Relaxed structures: P4/nmm Ta2Se(001) on P4/nmm LaOBr(001)

8 cells of Ta2Se(001) on 5 of LaOBr(001), with [1-10] along [120]; the film is strained by −2.7% and −2.7% in the plane and +3.2% along its normal. The learned potential PET-MAD placed the film on the substrate, for up to three pairs of terminations. DFT then relaxed up to 6 Å on each side of the interface, with the rest of the substrate held and the rest of the film rigid, and the same atoms of each slab alone.

The interface (30 Br, 30 La, 30 O, 32 Se and 64 Ta atoms), relaxed in r2SCAN+rVV10:
186
Lattice="4.1433 8.2866 0 -8.2866 4.1433 0 0 0 56" pbc="T T F"
Br -6.216 4.146 7.393
Br -2.073 4.146 7.393
Br 2.07 4.146 7.393
Br -2.073 8.29 7.393
Br 2.07 8.29 7.393
La -4.14 2.072 8.981
La 0.003 2.072 8.981
La -4.14 6.215 8.981
La 0.003 6.215 8.981
La -4.14 10.358 8.981
O -2.067 2.072 10.176
O -8.28 4.145 10.178
O -4.136 4.145 10.178
O 0.007 4.145 10.178
O -6.21 6.216 10.176
O -2.067 6.216 10.176
O 2.076 6.216 10.176
O -4.136 8.289 10.178
O 0.007 8.289 10.178
O -2.067 10.359 10.176
La -6.214 4.146 11.379
La -2.071 4.146 11.379
La 2.073 4.146 11.379
La -2.07 8.289 11.379
La 2.073 8.289 11.379
Br -4.143 2.072 12.87
Br 0 2.072 12.87
Br -4.143 6.215 12.87
Br 0 6.215 12.87
Br -4.143 10.358 12.87
Br -6.215 4.143 14.896
Br -2.072 4.143 14.896
Br 2.072 4.143 14.896
Br -2.072 8.287 14.896
Br 2.072 8.287 14.896
La -4.143 2.072 16.389
La 0 2.072 16.389
La -4.143 6.215 16.389
La 0 6.215 16.389
La -4.143 10.358 16.389
O 0 0 17.584
O -2.072 2.072 17.584
O -4.143 4.143 17.584
O 0 4.143 17.584
O -6.215 6.215 17.584
O -2.072 6.215 17.584
O 2.072 6.215 17.584
O -4.143 8.287 17.584
O 0 8.287 17.584
O -2.072 10.358 17.584
La -6.215 4.143 18.778
La -2.072 4.143 18.778
La 2.072 4.143 18.778
La -2.072 8.287 18.778
La 2.072 8.287 18.778
Br -4.143 2.072 20.271
Br 0 2.072 20.271
Br -4.143 6.215 20.271
Br 0 6.215 20.271
Br -4.143 10.358 20.271
Br -6.215 4.143 22.297
Br -2.072 4.143 22.297
Br 2.072 4.143 22.297
Br -2.072 8.287 22.297
Br 2.072 8.287 22.297
La -4.142 2.071 23.79
La 0 2.071 23.791
La -4.143 6.215 23.793
La 0.001 6.215 23.782
La -4.144 10.358 23.788
O 0 0.001 24.98
O -2.072 2.071 24.981
O -4.143 4.141 24.98
O 0.001 4.147 24.976
O -6.214 6.215 24.981
O -2.066 6.214 24.977
O 2.07 6.216 24.977
O -4.143 8.289 24.98
O 0 8.283 24.977
O -2.073 10.358 24.977
La -6.216 4.141 26.168
La -2.066 4.144 26.173
La 2.07 4.15 26.173
La -2.068 8.284 26.172
La 2.068 8.283 26.177
Br -0.003 2.099 27.722
Br -4.11 6.209 27.706
Br -0.024 10.324 27.725
Br -4.163 10.378 27.732
Br 0.017 6.208 27.76
Se 0.343 0.991 31.022
Se -3.799 3.088 31.025
Se -0.703 4.11 30.979
Se 2.408 5.139 30.972
Se -4.851 6.183 31.043
Se -1.74 7.225 30.974
Se 1.381 8.257 30.957
Se -2.757 10.325 31.011
Ta 0.337 6.188 32.247
Ta -1.73 2.035 32.263
Ta 1.359 3.082 32.271
Ta -5.874 4.105 32.288
Ta -2.759 5.16 32.272
Ta 3.438 7.205 32.261
Ta -3.807 8.261 32.266
Ta -0.682 9.283 32.262
Ta 0.337 1 33.906
Ta -3.8 3.075 33.906
Ta -0.698 4.113 33.9
Ta 2.407 5.146 33.899
Ta -4.841 6.185 33.909
Ta -1.731 7.221 33.899
Ta 1.377 8.252 33.897
Ta -2.767 10.323 33.904
Ta -1.732 2.039 35.456
Ta 1.375 3.075 35.456
Ta -5.876 4.111 35.456
Ta -2.768 5.147 35.456
Ta 0.339 6.183 35.456
Ta 3.447 7.218 35.456
Ta -3.804 8.254 35.456
Ta -0.697 9.29 35.456
Ta 0.339 1.004 37.128
Ta -3.804 3.076 37.128
Ta -0.696 4.112 37.128
Ta 2.411 5.147 37.128
Ta -4.84 6.183 37.128
Ta -1.732 7.219 37.128
Ta 1.375 8.255 37.128
Ta -2.768 10.327 37.128
Se -1.732 2.039 38.405
Se 1.375 3.075 38.405
Se -5.876 4.111 38.405
Se -2.768 5.147 38.405
Se 0.339 6.183 38.405
Se 3.447 7.218 38.405
Se -3.804 8.254 38.405
Se -0.697 9.29 38.405
Se 0.339 1.003 41.249
Se -3.804 3.075 41.249
Se -0.697 4.111 41.249
Se 2.411 5.147 41.249
Se -4.84 6.183 41.249
Se -1.733 7.218 41.249
Se 1.375 8.254 41.249
Se -2.768 10.326 41.249
Ta -1.732 2.039 42.524
Ta 1.375 3.075 42.524
Ta -5.876 4.11 42.524
Ta -2.768 5.146 42.524
Ta 0.339 6.182 42.524
Ta 3.447 7.218 42.524
Ta -3.804 8.254 42.524
Ta -0.697 9.29 42.524
Ta 0.34 1.003 44.196
Ta -3.804 3.075 44.196
Ta -0.696 4.11 44.196
Ta 2.411 5.146 44.196
Ta -4.839 6.182 44.196
Ta -1.732 7.218 44.196
Ta 1.376 8.254 44.196
Ta -2.768 10.325 44.196
Ta -1.731 2.04 45.748
Ta 1.377 3.076 45.748
Ta -5.874 4.111 45.748
Ta -2.767 5.147 45.748
Ta 0.341 6.183 45.748
Ta 3.448 7.219 45.748
Ta -3.802 8.255 45.748
Ta -0.695 9.291 45.748
Ta 0.338 1.002 47.395
Ta -3.805 3.073 47.395
Ta -0.698 4.109 47.395
Ta 2.41 5.145 47.395
Ta -4.841 6.181 47.395
Ta -1.734 7.217 47.395
Ta 1.374 8.252 47.395
Ta -2.769 10.324 47.395
Se -1.734 2.041 48.658
Se 1.374 3.077 48.658
Se -5.877 4.112 48.658
Se -2.77 5.148 48.658
Se 0.338 6.184 48.658
Se 3.445 7.22 48.658
Se -3.806 8.256 48.658
Se -0.698 9.291 48.658

The strained slab of P4/nmm Ta2Se(001) alone (32 Se and 64 Ta atoms), relaxed in r2SCAN+rVV10:
96
Lattice="4.1433 8.2866 0 -8.2866 4.1433 0 0 0 30.72" pbc="T T F"
Se 0.342 1.002 6.534
Se -3.801 3.073 6.534
Se -0.694 4.109 6.534
Se 2.414 5.145 6.534
Se -4.837 6.181 6.534
Se -1.73 7.217 6.534
Se 1.378 8.253 6.534
Se -2.765 10.324 6.534
Ta -1.73 2.038 7.806
Ta 1.378 3.074 7.806
Ta -5.873 4.11 7.806
Ta -2.766 5.146 7.806
Ta 0.342 6.181 7.806
Ta 3.449 7.217 7.806
Ta -3.801 8.253 7.806
Ta -0.694 9.289 7.806
Ta 0.342 1.002 9.437
Ta -3.801 3.073 9.437
Ta -0.693 4.109 9.437
Ta 2.414 5.145 9.438
Ta -4.837 6.181 9.437
Ta -1.729 7.217 9.437
Ta 1.378 8.252 9.437
Ta -2.765 10.324 9.438
Ta -1.729 2.037 10.992
Ta 1.379 3.073 10.992
Ta -5.872 4.109 10.992
Ta -2.765 5.145 10.992
Ta 0.343 6.18 10.992
Ta 3.45 7.216 10.992
Ta -3.8 8.252 10.992
Ta -0.693 9.288 10.992
Ta 0.343 1.002 12.664
Ta -3.801 3.074 12.664
Ta -0.693 4.109 12.664
Ta 2.414 5.145 12.664
Ta -4.836 6.181 12.664
Ta -1.729 7.217 12.664
Ta 1.379 8.253 12.664
Ta -2.765 10.324 12.664
Se -1.729 2.037 13.941
Se 1.379 3.073 13.941
Se -5.872 4.109 13.941
Se -2.765 5.145 13.941
Se 0.343 6.18 13.941
Se 3.45 7.216 13.941
Se -3.801 8.252 13.941
Se -0.693 9.288 13.941
Se 0.342 1.001 16.785
Se -3.801 3.073 16.785
Se -0.694 4.109 16.785
Se 2.414 5.145 16.785
Se -4.837 6.18 16.785
Se -1.729 7.216 16.785
Se 1.378 8.252 16.785
Se -2.765 10.324 16.785
Ta -1.729 2.037 18.06
Ta 1.378 3.072 18.06
Ta -5.872 4.108 18.06
Ta -2.765 5.144 18.06
Ta 0.343 6.18 18.06
Ta 3.45 7.216 18.06
Ta -3.801 8.252 18.06
Ta -0.693 9.287 18.06
Ta 0.343 1.001 19.732
Ta -3.8 3.072 19.732
Ta -0.693 4.108 19.732
Ta 2.415 5.144 19.732
Ta -4.836 6.18 19.732
Ta -1.728 7.216 19.732
Ta 1.379 8.251 19.732
Ta -2.764 10.323 19.732
Ta -1.727 2.038 21.284
Ta 1.38 3.073 21.284
Ta -5.871 4.109 21.284
Ta -2.763 5.145 21.284
Ta 0.344 6.181 21.284
Ta 3.452 7.217 21.284
Ta -3.799 8.252 21.284
Ta -0.692 9.288 21.284
Ta 0.341 1 22.931
Ta -3.802 3.071 22.931
Ta -0.695 4.107 22.931
Ta 2.413 5.143 22.931
Ta -4.838 6.179 22.931
Ta -1.73 7.215 22.931
Ta 1.377 8.25 22.931
Ta -2.766 10.322 22.931
Se -1.731 2.039 24.194
Se 1.377 3.074 24.194
Se -5.874 4.11 24.194
Se -2.766 5.146 24.194
Se 0.341 6.182 24.194
Se 3.449 7.218 24.194
Se -3.802 8.254 24.194
Se -0.695 9.289 24.194
